Relaxed point defects in ZnAlON (Pca21)

Each is one defect in a periodic cell, named by the atoms that it adds and removes. Nearby atoms may have rearranged, and its site needn't be the most stable one. Unless it was free, the lattice is the bulk crystal's, which may come from another functional.

Be in place of one Al atom (Al15BeN16O16Zn16, charge +1), loosely relaxed in r2SCAN:
64
Lattice="-5.477 -6.3114 5.0969 5.477 -6.3114 5.0969 -5.477 6.3114 5.0969" pbc="T T T"
O 0.388 -2.321 1.995
Al -0.398 -0.772 2.419
N -0.51 -0.675 4.296
N -3.255 0.689 4.396
O -0.515 -4.029 4.637
O -3.078 -2.319 4.566
Al -2.254 -0.752 5.034
Zn -2.326 2.286 5.044
Zn -5.089 4.112 5.043
Al 0.399 -5.549 5.097
Zn 3.123 -4.077 5.082
Zn -5.033 -2.349 5.092
Zn 0.369 -2.274 5.067
Al -4.979 0.732 5.108
Zn -2.467 -4.064 5.278
N -3.747 -5.637 5.436
N -4.66 -5.653 6.835
N 3.323 -6.972 6.922
N -2.197 -0.687 6.905
N 0.565 -5.631 6.959
N -4.969 0.688 6.977
O 0.417 -8.611 7.107
O 3.158 -4.031 7.131
O 0.385 -2.25 7.114
O -2.353 2.251 7.093
N -2.139 -7.076 7.165
O -5.106 -2.252 7.159
O -2.305 -4.005 7.369
Zn -5.803 -4.059 7.474
Zn 2.374 -8.568 7.606
Al 2.308 -5.563 7.628
Zn -0.311 -4.024 7.638
Zn -3.154 -2.217 7.637
Al -0.476 -0.726 7.622
Al -3.219 0.735 7.607
Zn -3.157 -8.672 7.657
Al -0.374 -7.086 7.677
Al -5.989 -0.724 7.67
Zn -5.908 2.262 7.668
Al -3.054 -5.586 7.8
N -0.456 -7.045 9.533
N -0.575 -0.631 9.474
N -3.35 0.702 9.478
O -5.835 -4.017 9.551
N -6.187 -0.622 9.554
O -0.408 -10.401 9.684
O -3.141 -8.636 9.685
N -3.225 -5.608 9.72
O -0.302 -4.025 9.68
O -8.607 -2.242 9.716
O -3.173 -2.215 9.681
Be 0.206 -11.863 9.958
Zn -2.225 -3.874 10.035
Al -2.189 -7.184 10.133
Al -5.092 -5.546 10.12
Zn -5.151 -2.233 10.154
Al -2.3 -0.69 10.155
Al -7.87 -0.751 10.423
Al -3.192 -5.543 11.915
N -2.198 -7.056 12.006
N -4.998 -5.598 11.994
O -2.358 -4.016 12.174
Zn -3.143 -8.584 12.762
Zn -5.883 -4.025 12.754

Be in place of one Al atom (Al15BeN16O16Zn16, charge +3), loosely relaxed in r2SCAN:
64
Lattice="-5.477 -6.3114 5.0969 5.477 -6.3114 5.0969 -5.477 6.3114 5.0969" pbc="T T T"
O 0.388 -2.257 1.999
Al -0.537 -0.848 2.538
N -0.521 -0.682 4.356
N -3.261 0.697 4.378
O -0.388 -4.016 4.579
O -3.09 -2.316 4.561
Al 0.453 -5.56 5.082
Zn 3.094 -4.064 5.06
Zn -5.051 -2.352 5.078
Zn 0.452 -2.248 5.072
Al -2.282 -0.727 5.052
Al -4.978 0.73 5.098
Zn -2.35 2.283 5.051
Zn -5.084 4.109 5.057
Zn -2.135 -3.781 5.338
N -4.212 -5.71 5.673
N 3.284 -6.991 6.919
N -4.578 -5.647 6.897
N 0.55 -5.628 6.943
N -2.214 -0.71 6.905
N -4.956 0.679 6.959
O 0.412 -8.608 7.083
N -2.128 -7.063 7.11
O 3.109 -4.036 7.105
O -5.111 -2.299 7.136
O 0.385 -2.266 7.098
O -2.379 2.259 7.074
O -2.306 -4.034 7.266
Zn 2.333 -8.598 7.602
Al 2.278 -5.568 7.615
Zn -5.961 -3.985 7.587
Al -0.486 -0.753 7.576
Al -5.961 -0.734 7.649
Al -3.214 0.728 7.6
Zn -5.871 2.263 7.622
Zn -3.148 -8.658 7.652
Al -0.362 -7.088 7.665
Zn -0.268 -4.026 7.671
Zn -3.175 -2.228 7.652
Al -2.928 -5.6 7.878
N -0.591 -0.672 9.431
N -0.46 -7.04 9.516
N -6.113 -0.637 9.527
N -3.313 0.685 9.467
O -0.445 -10.37 9.61
O -5.835 -4.026 9.578
O -3.108 -8.612 9.664
N -3.21 -5.601 9.737
O -0.301 -4.014 9.684
O -8.608 -2.217 9.705
O -3.149 -2.249 9.669
Be 0.003 -11.837 9.752
Al -5.079 -5.548 10.148
Zn -2.206 -3.879 10.111
Zn -5.097 -2.245 10.149
Al -2.308 -0.717 10.15
Al -2.168 -7.179 10.17
Al -7.721 -0.843 10.392
N -2.186 -7.068 12.031
N -4.982 -5.603 12.026
Al -3.173 -5.552 11.962
O -2.343 -4.022 12.213
Zn -5.919 -3.999 12.671
Zn -3.159 -8.583 12.753

Be in place of one Al atom (Al15BeN16O16Zn16, atomic moments summing to 0.7 μB), loosely relaxed in r2SCAN:
64
Lattice="-5.477 -6.3114 5.0969 5.477 -6.3114 5.0969 -5.477 6.3114 5.0969" pbc="T T T"
O 0.356 -2.283 2.036
Al -0.474 -0.736 2.515
N -0.534 -0.686 4.393
N -3.273 0.688 4.412
O -0.375 -4.022 4.594
O -3.111 -2.273 4.588
Al 0.46 -5.562 5.092
Zn -2.34 -4.001 5.114
Zn 3.154 -4.044 5.087
Zn -5.081 -2.307 5.091
Zn 0.407 -2.261 5.098
Al -2.264 -0.738 5.088
Al -5.008 0.747 5.088
Zn -2.315 2.255 5.095
Zn -5.08 4.093 5.08
Be -5.365 -5.554 5.248
N -4.966 -5.622 6.888
N -2.214 -7.02 6.969
N 3.257 -7.003 6.957
N 0.52 -5.621 6.962
N -2.2 -0.688 6.962
N -4.949 0.693 6.959
O 0.354 -8.6 7.141
O -2.386 -4.035 7.133
O 3.091 -4.032 7.138
O -5.114 -2.272 7.144
O -2.364 2.272 7.146
O 0.354 -2.257 7.159
Zn -3.169 -8.602 7.636
Zn 2.322 -8.587 7.631
Al -0.475 -7.057 7.643
Al -3.245 -5.578 7.593
Al 2.26 -5.572 7.639
Zn -5.886 -4.044 7.602
Zn -0.412 -4.031 7.636
Zn -3.153 -2.265 7.633
Al -5.955 -0.738 7.629
Al -3.211 0.74 7.639
Zn -5.892 2.276 7.635
Al -0.465 -0.702 7.67
N -8.531 0.685 9.423
N -0.524 -7.012 9.51
N -3.279 -5.621 9.479
N -6.015 -0.693 9.508
N -0.51 -0.609 9.539
N -3.286 0.694 9.508
O -0.349 -10.408 9.738
O -3.111 -8.597 9.679
O -5.84 -4.028 9.667
O -0.356 -4.017 9.681
O -8.585 -2.301 9.687
O -3.097 -2.265 9.678
Zn -2.32 -4.036 10.136
Al -2.27 -7.058 10.153
Al -5.013 -5.566 10.169
Zn -5.055 -2.285 10.19
Al -7.73 -0.815 10.219
Al -2.262 -0.725 10.184
N -2.204 -7.016 12.022
N -4.944 -5.605 12.041
O -2.372 -4.024 12.194
Al -3.201 -5.568 12.639
Zn -3.155 -8.583 12.73
Zn -5.876 -4.056 12.807

Be in place of one Al atom (Al15BeN16O16Zn16, charge +2, atomic moments summing to 0.7 μB), loosely relaxed in r2SCAN:
64
Lattice="-5.477 -6.3114 5.0969 5.477 -6.3114 5.0969 -5.477 6.3114 5.0969" pbc="T T T"
O 0.387 -2.289 1.989
Al -0.446 -0.784 2.452
N -0.514 -0.676 4.307
N -3.261 0.685 4.384
O -0.499 -4.036 4.62
O -3.088 -2.345 4.567
Al -2.266 -0.756 5.032
Zn -2.345 2.287 5.036
Zn -5.102 4.112 5.043
Al 0.418 -5.551 5.086
Zn 3.103 -4.072 5.066
Zn -5.045 -2.348 5.081
Zn 0.383 -2.275 5.062
Al -4.983 0.731 5.1
Zn -2.382 -4.02 5.309
N -3.968 -5.62 5.572
N 3.309 -6.979 6.913
N -4.583 -5.644 6.852
N 0.558 -5.629 6.947
N -2.209 -0.695 6.895
N -4.97 0.688 6.965
O 0.417 -8.605 7.091
N -2.135 -7.059 7.147
O 3.135 -4.036 7.117
O -5.109 -2.275 7.145
O 0.386 -2.254 7.1
O -2.372 2.261 7.072
O -2.298 -4.02 7.325
Zn -5.88 -4.029 7.516
Zn 2.362 -8.58 7.605
Al 2.292 -5.569 7.618
Zn -0.292 -4.02 7.642
Zn -3.16 -2.223 7.635
Al -0.489 -0.739 7.592
Al -3.222 0.735 7.593
Zn -3.159 -8.661 7.653
Al -0.365 -7.085 7.671
Al -5.976 -0.728 7.659
Zn -5.893 2.268 7.652
Al -2.991 -5.584 7.87
N -0.589 -0.646 9.444
N -0.466 -7.043 9.525
N -6.158 -0.629 9.542
N -3.341 0.699 9.464
O -0.435 -10.386 9.641
O -5.838 -4.023 9.551
O -3.138 -8.626 9.674
N -3.219 -5.6 9.749
O -0.303 -4.021 9.674
O -8.616 -2.208 9.715
O -3.163 -2.228 9.668
Be 0.112 -11.849 9.812
Al -5.097 -5.549 10.136
Zn -2.21 -3.863 10.084
Zn -5.123 -2.24 10.149
Al -2.308 -0.696 10.145
Al -2.184 -7.19 10.157
Al -7.793 -0.787 10.42
Al -3.185 -5.548 11.915
N -2.194 -7.063 12.022
N -4.995 -5.595 12.012
O -2.354 -4.021 12.192
Zn -5.911 -4.001 12.705
Zn -3.153 -8.583 12.757

Be in place of one Al atom (Al39BeN40O40Zn40, charge -1), relaxed in r2SCAN:
160
Lattice="0 12.6227 0 5.477 6.3114 -10.1938 -10.9539 6.3114 -5.0969" pbc="T T T"
N -4.944 13.3 -13.493
N -2.204 11.925 -13.425
N -2.207 18.243 -13.426
N -4.945 19.621 -13.427
O -2.376 14.905 -13.244
O -5.117 16.661 -13.239
O -2.376 21.208 -13.242
O -5.119 22.957 -13.244
Zn -3.164 10.355 -12.759
Al -5.938 11.903 -12.79
Al -0.477 11.881 -12.751
Al -3.241 13.359 -12.789
Zn -5.87 14.859 -12.814
Zn -0.427 14.894 -12.76
Zn -3.16 16.657 -12.755
Zn -5.894 21.206 -12.756
Al -5.952 18.192 -12.746
Al -0.471 18.195 -12.748
Al -3.213 19.671 -12.744
Zn -0.413 21.205 -12.75
N -6.01 11.935 -10.897
N -0.527 11.927 -10.879
N -3.272 13.312 -10.897
N 2.215 13.313 -10.879
N -6.014 18.246 -10.874
N -0.53 18.244 -10.878
N -3.271 19.624 -10.873
N 2.206 19.63 -10.876
O -0.363 8.592 -10.699
O -3.103 10.342 -10.7
O 2.391 10.331 -10.695
O -5.841 14.901 -10.714
O -0.357 14.902 -10.703
O -3.102 16.659 -10.696
O 2.39 16.667 -10.697
O -5.846 21.21 -10.698
Zn -2.323 8.584 -10.2
Zn 3.232 8.553 -10.203
Zn 0.433 10.348 -10.206
Zn -5.074 10.356 -10.215
Al -7.739 11.883 -10.207
Al -2.27 11.887 -10.211
Al 3.218 11.875 -10.2
Al -5.008 13.363 -10.217
Al 0.477 13.361 -10.206
Zn -7.796 14.898 -10.214
Zn -2.328 14.89 -10.218
Zn 3.166 14.901 -10.206
Zn -5.073 16.657 -10.211
Zn 0.431 16.667 -10.208
Al -7.751 18.198 -10.193
Al -2.265 18.194 -10.197
Al 3.254 18.219 -10.201
Al -5.01 19.674 -10.197
Al 0.479 19.677 -10.198
Zn -7.811 21.203 -10.19
N 3.258 5.62 -8.326
N 0.524 7.004 -8.328
N -7.688 11.925 -8.333
N -2.211 11.931 -8.338
N 3.267 11.93 -8.331
N -4.949 13.314 -8.338
N 0.528 13.313 -8.339
N -7.698 18.247 -8.326
N -2.214 18.241 -8.326
N -4.954 19.625 -8.327
O -5.122 10.339 -8.155
O 0.357 10.346 -8.155
O -7.856 14.897 -8.156
O -2.381 14.901 -8.16
O 3.095 14.897 -8.155
O -5.123 16.657 -8.151
O 0.357 16.658 -8.155
O -7.866 8.579 -8.145
O -2.382 8.588 -8.147
O 3.092 8.589 -8.145
Al 2.265 7.051 -7.652
Zn -0.415 8.586 -7.651
Zn 2.325 10.344 -7.659
Zn -3.162 10.352 -7.657
Al -5.952 11.882 -7.657
Al -0.475 11.885 -7.656
Al -8.689 13.358 -7.653
Al -3.214 13.361 -7.657
Al 2.263 13.36 -7.654
Zn -5.896 14.893 -7.653
Zn -0.416 14.896 -7.662
Zn -3.162 16.658 -7.653
Zn 2.325 16.664 -7.661
Al -3.22 7.048 -7.648
Zn -5.911 8.578 -7.641
Zn -8.635 10.341 -7.645
Zn -8.639 16.662 -7.645
Al -5.966 18.197 -7.646
Al -0.476 18.195 -7.649
Al -8.724 19.667 -7.607
N -0.533 5.617 -5.779
N -8.823 6.985 -5.756
N -3.277 6.999 -5.779
N 2.204 7.002 -5.779
N -6.004 11.93 -5.785
N -0.536 11.93 -5.791
N -8.745 13.309 -5.782
N -3.268 13.315 -5.786
N 2.205 13.314 -5.789
N -6.026 18.245 -5.778
O 2.373 4.032 -5.604
O -5.857 8.588 -5.595
O -0.368 8.588 -5.599
O -8.573 10.35 -5.601
O -3.104 10.344 -5.604
O 2.37 10.347 -5.603
O -5.839 14.898 -5.602
O -0.366 14.902 -5.62
O -8.575 16.643 -5.602
O -3.106 16.655 -5.6
Zn 0.413 4.03 -5.094
Al -7.788 5.589 -5.104
Al -2.269 5.57 -5.099
Be -10.467 7.027 -5.081
Al 0.471 7.049 -5.099
Al -5.02 7.05 -5.101
Zn -7.872 8.547 -5.113
Zn -2.333 8.582 -5.101
Zn -10.551 10.287 -5.111
Zn -5.071 10.341 -5.103
Zn 0.41 10.356 -5.096
Al -7.741 11.879 -5.104
Al -2.264 11.883 -5.097
Al -10.482 13.357 -5.104
Al -5.002 13.36 -5.104
Al 0.468 13.363 -5.107
Zn -7.808 14.895 -5.102
Zn -2.318 14.892 -5.093
Zn -10.548 16.719 -5.112
Zn -5.076 16.666 -5.105
N 0.525 13.315 -3.256
N -2.208 5.617 -3.23
N -4.948 7.001 -3.232
N 0.526 7.001 -3.23
N -2.201 11.936 -3.231
N -4.943 13.313 -3.235
O -5.11 4.031 -3.053
O 0.357 4.025 -3.05
O -2.38 8.588 -3.053
O -5.111 10.345 -3.051
O 0.355 10.35 -3.053
O -2.367 14.898 -3.052
Al -3.213 7.048 -2.554
Zn -0.389 2.24 -2.469
Zn -3.145 4.029 -2.548
Al -0.471 5.563 -2.548
Zn -0.414 8.589 -2.549
Zn -3.143 10.359 -2.549
Al -0.46 11.907 -2.512
Al -3.204 13.364 -2.547
N -0.522 5.603 -0.678
N -0.501 11.988 -0.663
O -0.319 2.216 -0.471
O -0.353 8.591 -0.503
